Relaxed surfaces of La4Ir6O19 (I23)

Miller indices refer to the conventional cell with roughly a = 9.2 Å. A slab's termination, or an adsorbate's site, needn't be the most stable one. Unless it was free, the lattice is the bulk crystal's, which may come from another functional.

A (110) slab (12 Ir, 8 La and 38 O atoms, net moment 2 μB), relaxed in r2SCAN with the first 20 atoms held:
58
Lattice="7.8494 0 0 -2.6219 7.3986 0 0 0 27.7148" pbc="T T F"
Ir 4.473 0.74 11.974
Ir 6.024 2.935 11.974
O 2.48 4.029 12.739
O -0.132 3.251 12.895
Ir 0.793 4.986 12.926
O 6.133 1.212 13.055
O -0.87 6.161 13.058
O 3.155 1.487 13.215
La 4.422 6.213 13.155
O 1.893 6.597 13.172
O 5.1 3.772 13.484
Ir 3.41 3.137 14.231
O 0.532 4.935 14.857
La -0.803 2.322 15.182
O 1.756 2.436 15.179
O 3.518 4.93 15.179
O -2.599 7.382 15.179
La -0.118 7.384 15.177
O 4.52 2.117 15.502
Ir 1.864 4.229 16.128
O 5.019 5.053 7.089
O 0.179 0.897 7.838
Ir -2.15 6.477 7.909
O 5.313 0.858 8.426
La 4.919 3.175 8.843
O -0.696 6.047 8.937
La 1.91 6.028 9.129
O 2.736 3.819 9.158
Ir 6.988 0.533 9.487
O 6.932 2.377 10.306
O 3.061 0.257 10.696
O 0.474 0.233 10.946
La 1.74 2.554 10.948
O 0.763 4.932 10.902
Ir -0.858 6.175 10.932
O 3.133 7.09 10.855
O 4.3 2.467 10.986
O 5.742 4.652 10.961
O 1.927 6.023 16.93
O 5.755 3.869 17.056
O 0.421 3.372 17.205
O 6.1 1.103 17.262
La 4.475 6.119 17.268
Ir 4.526 2.383 17.418
O -0.711 6.088 17.397
O 3.156 0.965 17.459
O 3.074 3.68 17.623
Ir -0.822 4.399 18.497
Ir 0.896 6.709 18.495
O 0.093 0.426 18.898
La 1.756 2.208 19.128
Ir 6.244 1.237 19.173
O 0.839 4.889 19.288
O 2.643 6.989 19.296
O 4.487 2.325 19.378
O 5.656 5.061 19.387
O -0.598 2.816 19.625
O 2.607 0.068 19.867

A (100) slab (18 Ir, 12 La and 57 O atoms, net moment 9.1 μB), relaxed in r2SCAN:
87
Lattice="9.056 0 0 0 9.059 0 0 0 29.8798" pbc="T T F"
O 6.027 0.045 7.783
O 3.029 9.014 7.783
Ir 4.528 0 8.839
O 4.759 1.883 9.048
O 4.297 7.176 9.048
La 7.41 1.37 9.339
O 4.528 4.53 9.275
La 1.646 7.689 9.339
O 8.987 3.178 9.704
O 0.069 5.881 9.704
O 2.542 2.989 10.261
O 6.514 6.07 10.261
Ir 1.322 4.503 10.382
Ir 7.734 4.556 10.382
O 0 0 10.451
O 3.121 0.022 10.45
Ir 4.456 3.064 10.507
Ir 4.6 5.995 10.507
O 5.935 9.037 10.45
O 6.474 2.996 10.827
O 2.582 6.063 10.827
Ir 4.528 0 11.906
O 4.528 4.53 11.871
La 1.542 1.475 12.006
La 7.514 7.584 12.006
O 4.211 1.929 12.095
O 4.845 7.13 12.095
O 1.576 4.161 12.311
O 7.48 4.898 12.311
O 6.144 0.31 13.008
O 2.912 8.749 13.008
O 8.736 2.59 13.315
O 0.32 6.469 13.315
La 5.994 3.088 13.524
Ir 0 4.53 13.47
La 3.062 5.971 13.524
O 0 0 13.559
O 1.943 1.616 14.612
O 7.113 7.443 14.612
Ir 3.071 0 14.94
Ir 5.985 0 14.94
O 4.528 1.39 14.94
Ir 0 1.468 14.94
O 1.388 4.53 14.94
O 4.528 4.53 14.94
O 7.668 4.53 14.94
Ir 0 7.591 14.94
O 4.528 7.669 14.94
O 7.113 1.616 15.268
O 1.943 7.443 15.268
O 0 0 16.321
La 3.062 3.088 16.355
Ir 0 4.53 16.41
La 5.994 5.971 16.355
O 0.32 2.59 16.565
O 8.736 6.469 16.565
O 2.912 0.31 16.871
O 6.144 8.749 16.871
O 7.48 4.161 17.569
O 1.576 4.898 17.569
O 4.845 1.929 17.785
O 4.211 7.13 17.785
La 7.514 1.475 17.873
La 1.542 7.584 17.873
Ir 4.528 0 17.974
O 4.528 4.53 18.009
O 2.582 2.996 19.053
O 6.474 6.063 19.053
O 0 0 19.429
O 5.935 0.022 19.43
Ir 4.6 3.064 19.373
Ir 4.456 5.995 19.373
O 3.121 9.037 19.43
Ir 7.734 4.503 19.497
Ir 1.322 4.556 19.497
O 6.514 2.989 19.619
O 2.542 6.07 19.619
O 0.069 3.178 20.176
O 8.987 5.881 20.176
La 1.646 1.37 20.54
La 7.41 7.689 20.54
O 4.528 4.53 20.604
O 4.297 1.883 20.832
O 4.759 7.176 20.832
Ir 4.528 0 21.041
O 3.029 0.045 22.097
O 6.027 9.014 22.097

A (110) slab (12 Ir, 8 La and 38 O atoms, net moment 4 μB), relaxed in r2SCAN with the first 22 atoms held:
58
Lattice="7.8494 0 0 -2.6219 7.3986 0 0 0 28.1925" pbc="T T F"
O 5.757 4.636 11.8
Ir -0.766 6.087 11.768
O -2.231 7.358 11.956
Ir 4.473 0.74 12.721
Ir 6.024 2.935 12.721
O 2.48 4.029 13.485
O -0.132 3.251 13.641
Ir 0.793 4.986 13.673
O 6.133 1.212 13.801
O -0.87 6.161 13.804
La 4.422 6.213 13.901
O 1.893 6.597 13.919
O 3.155 1.487 13.962
O 5.1 3.772 14.231
Ir 3.41 3.137 14.977
O 0.532 4.935 15.603
La -0.803 2.322 15.928
O 1.756 2.436 15.926
O 3.518 4.93 15.926
O -2.599 7.382 15.926
La -0.118 7.384 15.924
O 4.52 2.117 16.248
O 2.755 0.05 8.204
Ir -1.476 7.157 8.935
O 0.439 1.503 9.019
O 5.515 1.136 9.282
O 4.627 6.254 9.29
La 5.075 3.57 9.69
La 1.879 6.228 9.669
O 2.842 3.964 9.84
O -0.678 5.583 9.767
Ir 7.049 0.591 10.375
O -0.774 2.375 11.17
O 3.043 0.241 11.476
La 1.814 2.648 11.468
O 3.084 7.112 11.547
O 0.897 4.949 11.647
O 4.334 2.471 11.682
Ir 1.865 4.256 16.893
O 1.954 6.132 17.587
O 5.682 3.83 17.815
O 0.408 3.372 17.961
La 4.558 6.151 17.978
O -0.71 6.017 18.12
O 6.044 1.115 18.156
Ir 4.463 2.356 18.175
O 3.074 0.947 18.257
O 3.05 3.718 18.392
Ir -0.898 4.35 19.245
Ir 0.943 6.593 19.173
O 0.201 0.438 19.684
La 1.652 2.332 19.783
Ir 6.258 1.086 20.08
O 4.531 2.177 20.123
O 0.776 4.855 20.086
O 5.609 5.097 20.154
O 2.514 6.981 20.233
O -0.685 2.773 20.411

A (211) slab (18 Ir, 12 La and 57 O atoms, net moment 4 μB), relaxed in r2SCAN with the first 30 atoms held:
87
Lattice="7.8494 0 0 0.0035 12.8093 0 0 0 27.6016" pbc="T T F"
O 1.898 12.49 12.16
O 4.515 4.718 12.376
Ir 1.864 10.553 12.417
La 4.426 12.807 12.357
O 1.752 4.283 12.495
O 1.756 8.526 12.493
O 6.99 12.807 12.473
La 7.044 4.377 12.553
La 7.046 8.428 12.552
O 4.52 8.411 12.932
Ir 3.414 3.2 12.969
Ir 0.797 0.948 13.171
O 5.102 2.278 13.286
O 5.632 10.845 13.471
O 0.023 6.402 13.721
La 2.503 6.403 13.718
O 0.394 10.376 13.692
O 2.49 1.683 13.81
O 3.016 10.799 13.998
O 7.722 2.429 14.06
Ir 7.099 11.857 14.27
Ir 4.481 9.605 14.472
O 3.154 4.122 14.666
O 6.14 4.279 14.948
O 6.144 8.522 14.946
O 5.777 0.315 14.971
Ir 6.032 2.252 15.024
O 0.909 12.807 14.969
O 3.155 8.364 15.226
O 4.52 6.084 15.863
O 6.862 8.566 8.313
O 6.691 2.021 8.436
O 7.368 5.773 8.499
O 4.531 6.422 8.747
O 7.205 11.093 8.759
Ir 7.247 3.766 8.897
La 4.362 2.114 9.141
O 1.934 1.907 9.178
La 1.83 6.41 9.181
La 4.973 10.591 9.218
Ir 0.365 9.505 9.343
Ir 6.237 7.108 9.498
O 2.302 8.887 9.49
O 3.143 4.353 9.692
La 7.826 0.278 9.993
O 5.208 12.801 10.009
O 5.775 3.879 10.177
O 0.537 4.538 10.302
O 0.164 7.73 10.281
O 5.231 8.693 10.427
Ir 4.588 5.442 10.542
Ir 1.884 3.174 10.74
O 0.728 10.721 10.81
O 3.128 6.687 11.194
O 3.593 10.687 11.236
O 3.516 2.055 11.28
O 6.163 6.375 11.324
Ir 3.376 8.653 11.295
O 0.479 2.037 11.545
La 6.961 6.434 16.024
O 7.2 11.111 16.05
La 1.835 1.96 16.132
Ir 4.492 4.119 16.134
O 4.381 2.115 16.185
O 4.435 10.633 16.221
La 1.874 10.781 16.172
O 1.862 6.415 16.26
O 7.033 1.851 16.706
O 0.291 4.176 16.753
Ir 6.084 9.643 16.821
Ir 3.477 7.386 16.929
O 0.02 8.81 17.087
O 2.772 12.772 17.071
O 2.954 3.852 17.293
La 5.064 12.79 17.304
O 5.221 8.037 17.451
O 5.67 4.3 17.677
Ir 1.634 5.144 17.765
O 2.409 8.828 17.815
Ir 7.102 3.121 18.205
O 0.255 6.476 18.338
O 6.017 10.682 18.307
O 3.081 6.324 18.493
Ir 0.87 8.208 18.757
O 0.739 3.772 19.039
O 6.191 1.913 19.146
O 0.77 8.629 20.381

A (211) slab (18 Ir, 12 La and 57 O atoms, net moment 3.7 μB), relaxed in r2SCAN with the first 30 atoms held:
87
Lattice="7.8494 0 0 0.0035 12.8093 0 0 0 27.6016" pbc="T T F"
O 1.898 12.49 12.16
O 4.515 4.718 12.376
Ir 1.864 10.553 12.417
La 4.426 12.807 12.357
O 1.752 4.283 12.495
O 1.756 8.526 12.493
O 6.99 12.807 12.473
La 7.044 4.377 12.553
La 7.046 8.428 12.552
O 4.52 8.411 12.932
Ir 3.414 3.2 12.969
Ir 0.797 0.948 13.171
O 5.102 2.278 13.286
O 5.632 10.845 13.471
O 0.023 6.402 13.721
La 2.503 6.403 13.718
O 0.394 10.376 13.692
O 2.49 1.683 13.81
O 3.016 10.799 13.998
O 7.722 2.429 14.06
Ir 7.099 11.857 14.27
Ir 4.481 9.605 14.472
O 3.154 4.122 14.666
O 6.14 4.279 14.948
O 6.144 8.522 14.946
O 5.777 0.315 14.971
Ir 6.032 2.252 15.024
O 0.909 12.807 14.969
O 3.155 8.364 15.226
O 4.52 6.084 15.863
O 6.851 8.574 8.305
O 6.662 2.059 8.437
O 7.291 5.767 8.45
O 4.499 6.47 8.757
O 7.209 11.098 8.758
Ir 7.23 3.817 8.851
La 4.349 2.13 9.143
O 1.906 1.913 9.177
La 1.86 6.419 9.199
La 4.977 10.596 9.221
Ir 0.363 9.507 9.339
Ir 6.231 7.114 9.495
O 2.303 8.888 9.491
O 3.159 4.347 9.671
La 7.823 0.284 9.999
O 5.21 12.8 10.008
O 5.79 3.881 10.189
O 0.533 4.525 10.274
O 0.166 7.722 10.266
O 5.243 8.693 10.437
Ir 4.595 5.446 10.543
Ir 1.89 3.174 10.741
O 0.728 10.719 10.809
O 3.122 6.686 11.2
O 3.596 10.688 11.237
O 3.521 2.055 11.287
O 6.183 6.369 11.32
Ir 3.38 8.654 11.298
O 0.469 2.042 11.547
La 6.959 6.434 16.017
La 1.833 1.963 16.126
Ir 4.491 4.119 16.134
O 7.204 11.111 16.052
O 4.381 2.117 16.183
O 4.439 10.634 16.222
La 1.875 10.787 16.172
O 1.87 6.411 16.268
O 7.036 1.856 16.705
O 0.286 4.189 16.754
Ir 6.09 9.647 16.822
Ir 3.483 7.392 16.927
O 0.024 8.813 17.087
O 2.775 12.774 17.07
O 2.945 3.849 17.294
La 5.065 12.793 17.302
O 5.222 8.043 17.45
O 5.66 4.29 17.689
Ir 1.63 5.145 17.77
O 2.411 8.831 17.817
Ir 7.096 3.124 18.206
O 0.245 6.484 18.329
O 6.022 10.683 18.309
O 3.107 6.3 18.466
Ir 0.872 8.209 18.758
O 0.736 3.778 19.042
O 6.198 1.905 19.144
O 0.771 8.625 20.383

A (321) slab (30 Ir, 20 La and 95 O atoms, net moment 6.3 μB), relaxed in r2SCAN with the first 59 atoms held:
145
Lattice="7.8494 0 0 -2.6184 19.5681 0 0 0 29.1376" pbc="T T F"
Ir 1.856 1.599 12.163
O 3.518 0.446 12.423
Ir 4.473 3.849 12.39
O -0.132 6.524 12.438
O -0.866 13.492 12.439
La 4.424 13.385 12.479
O 0.529 0.239 12.668
Ir -0.758 15.497 12.748
O 5.1 7.209 12.824
O 1.898 13.296 12.849
O -0.723 17.448 12.862
La 1.804 17.722 13.115
La -0.118 11.176 13.24
O 5.251 11.175 13.243
O 4.368 17.701 13.229
O 6.133 4.65 13.256
O 3.155 4.961 13.319
Ir 3.41 6.853 13.737
O 0.532 8.757 13.74
O 3.01 15.585 13.838
O 4.515 2.785 14.027
O 3.518 8.858 14.046
O 5.621 15.082 13.967
O 1.752 2.336 14.062
La 7.044 2.417 14.137
Ir -1.821 18.501 14.095
Ir 3.414 1.183 14.323
O 0.394 15.44 14.347
O 5.102 0.218 14.459
Ir 1.859 14.177 14.587
O 3.522 13.024 14.847
Ir 4.477 16.427 14.814
La -0.803 6.395 14.903
O 1.756 6.502 14.863
O -0.129 19.101 14.861
O 0.533 12.817 15.091
O 7.722 0.219 15.247
Ir 1.864 8.507 15.172
O 4.52 6.306 15.272
O 1.898 10.457 15.286
La 4.426 10.732 15.539
O 0.023 4.185 15.666
La 2.503 4.186 15.664
O -0.86 10.71 15.653
O -1.713 17.228 15.68
O 3.159 17.539 15.742
O 3.154 1.767 16.164
Ir 3.414 19.431 16.161
O 5.632 8.595 16.262
O 0.394 8.092 16.39
O 6.14 1.868 16.47
Ir 0.8 11.511 16.519
O 1.755 14.914 16.486
O 4.518 15.363 16.451
La -0.802 14.995 16.56
Ir 3.418 13.761 16.746
O 3.016 8.449 16.771
O 5.105 12.795 16.883
Ir 4.481 7.187 17.01
O 4.674 11.724 7.923
O 6.159 8.602 8.084
Ir 4.727 9.803 8.201
O 1.844 12.341 8.423
O 4.183 14.459 8.389
O 2.934 9.726 8.571
La -0.697 12.219 8.779
O 0.373 10.098 8.969
O 4.601 16.821 9.246
Ir 3.619 12.781 9.265
Ir 5.599 15.142 9.53
O 6.618 0.978 9.634
O -0.289 14.518 9.581
La 2.359 16.176 9.606
O 5.79 10.234 9.747
Ir -0.742 8.69 9.813
Ir 1.952 10.861 9.826
O 0.751 7.403 9.991
O 5.401 13.216 10.115
La 4.277 0.878 10.319
O 5.785 7.312 10.338
O 1.866 0.692 10.365
Ir 7.105 2.621 10.441
O 7.177 4.653 10.541
O 2.64 14.094 10.511
O 3.575 11.531 10.788
O 0.565 11.948 10.845
O 2.555 18.196 10.783
La 5.16 18.543 10.776
O 4.335 5.113 10.863
La 1.635 5.156 11.161
O -1.914 15.985 11.229
O 3.02 2.989 11.348
Ir 0.769 13.875 11.3
O 1.925 9.708 11.416
Ir 6.005 5.881 11.593
O 0.981 15.878 11.628
O 5.637 2.396 11.692
O -0.874 9.3 11.684
La 4.413 9.335 11.803
Ir 0.766 8.191 11.855
O 0.463 2.992 11.961
O 2.468 7.219 12.016
Ir -0.772 9.442 17.221
O 2.559 12.05 17.21
La -0.787 18.935 17.194
O 1.761 19.071 17.265
O 6.147 6.068 17.4
Ir 4.486 1.476 17.614
O 3.181 5.85 17.579
O -0.135 12.804 17.693
O 4.416 18.72 17.734
O 4.513 3.453 17.789
O 0.12 16.786 17.78
La 6.955 3.766 17.944
La 2.433 16.716 17.949
O 5.657 10.551 18.001
O 0.886 10.249 18.09
O 0.278 1.446 18.235
O 1.873 3.724 18.194
O 3.121 14.315 18.539
O 2.939 0.993 18.701
La 1.794 7.969 18.846
Ir 6.116 12.316 18.76
O 4.406 7.816 18.941
O -0.712 8.41 18.88
Ir 3.481 4.549 19.056
O 5.649 1.316 19.178
Ir 1.629 2.181 19.417
Ir 6.083 6.768 19.387
Ir 7.105 0.103 19.452
O 0.028 5.935 19.476
La 2.108 11.952 19.503
O 5.222 5.072 19.716
O 4.419 11.941 19.759
O 2.699 9.761 20.124
O 0.237 3.391 20.217
O 2.399 5.797 20.189
La 4.963 9.71 20.223
O -0.678 12.384 20.207
O 3.649 18.268 20.167
O 0.746 0.594 20.397
O 3.085 3.18 20.355
Ir 0.868 4.992 20.989
O 6.022 7.521 21.036
O 0.766 5.074 22.667

A (301) slab (24 Ir, 16 La and 76 O atoms, net moment 8 μB), relaxed in r2SCAN with the first 49 atoms held:
116
Lattice="9.056 0 0 4.528 14.3263 0 0 0 27.1507" pbc="T T F"
O 0.196 0.534 11.511
O 7.113 5.798 11.487
O 8.86 10.076 11.535
La 3.096 1.046 11.61
O 4.528 5.707 11.657
Ir 9.056 5.88 11.715
O 1.943 5.677 11.848
La 5.96 10.546 11.764
Ir 9.056 2.432 11.984
Ir 3.188 7.155 12.141
Ir 5.868 7.155 12.141
Ir 9.056 11.878 12.297
O 10.999 8.633 12.433
La 5.96 3.764 12.517
Ir 9.056 8.43 12.566
O 4.528 8.603 12.624
O 8.86 4.234 12.746
La 12.152 13.264 12.671
O 7.113 8.512 12.794
O 9.252 13.777 12.77
O 7.56 1.858 13.094
O 1.496 2.224 13.216
O 4.528 1.906 13.559
O 9.056 6.67 13.592
O 4.528 11.451 13.575
O 7.525 11.451 13.575
O 10.587 11.451 13.575
O 6.024 6.353 13.935
O 3.032 6.718 14.057
O 2.585 0.064 14.356
O 4.332 4.343 14.404
O 9.252 9.126 14.38
La 3.096 9.639 14.479
O 4.528 14.3 14.527
Ir 4.528 0.147 14.584
La 10.488 4.812 14.633
O 10.999 14.27 14.717
Ir 9.056 11.024 14.854
Ir 1.34 1.421 15.01
Ir 7.716 1.421 15.01
Ir 4.528 6.145 15.166
O 6.471 2.899 15.303
Ir 4.528 2.696 15.436
La 5.96 12.357 15.387
O 9.056 2.869 15.494
La 7.624 7.53 15.541
O 4.724 8.043 15.64
O 8.86 12.826 15.616
O 2.585 2.779 15.664
O 5.87 8.118 7.682
O 4.382 13.179 7.918
O 9.227 8.016 8.14
O 1.513 3.637 8.186
O 7.555 3.864 8.254
O 8.676 1.458 8.708
O 4.728 5.927 8.722
La 7.672 6.651 8.739
O 11.44 11.582 8.667
O 8.897 11.396 8.842
Ir 4.657 7.797 8.983
Ir 4.291 11.603 8.995
La 6.227 2.026 9.097
O 4.012 9.739 9.147
Ir 9.13 3.307 9.237
O 6.28 11.31 9.296
Ir 7.599 12.744 9.343
Ir 10.162 12.827 9.378
O 4.434 0.031 9.459
La 10.325 9.288 9.487
O 6.375 14.182 9.564
Ir 4.456 14.086 9.67
La 3.004 4.753 9.87
O 9.293 5.197 9.873
O 11.52 14.191 9.99
O 3.044 7.455 10.118
O 5.987 8.122 10.385
O 1.491 2.845 10.681
O 4.578 2.839 10.677
O 7.587 2.907 10.693
O 8.988 7.631 10.742
O 4.45 12.315 10.782
O 10.595 11.992 11.075
O 7.511 12.581 11.283
O 7.543 10.321 15.914
O 10.623 10.976 16.082
O 4.575 10.513 16.413
O 4.531 0.955 16.46
O 3.037 5.664 16.454
O 6.034 5.708 16.499
O 9.104 5.696 16.524
O 1.495 0.548 16.893
O 7.429 1.194 16.961
O 11.561 8.727 17.125
O 4.11 13.003 17.117
La 10.629 13.33 17.228
O 4.69 3.363 17.287
La 7.535 3.832 17.274
Ir 4.511 8.737 17.495
O 6.43 8.644 17.661
O 8.992 8.553 17.678
Ir 10.183 10.083 17.767
Ir 4.576 5.26 17.885
Ir 7.652 10.146 17.865
Ir 8.921 0.488 17.985
La 10.742 6.657 18.029
La 2.575 2.461 18.085
Ir 4.348 11.307 18.174
O 6.317 11.489 18.17
O 8.981 11.598 18.237
O 9.334 2.414 18.44
O 4.142 7.077 18.447
O 11.504 11.369 18.427
O 2.887 4.692 18.849
O 5.961 4.856 18.986
O 4.35 9.67 19.209
O 12.197 14.305 19.207
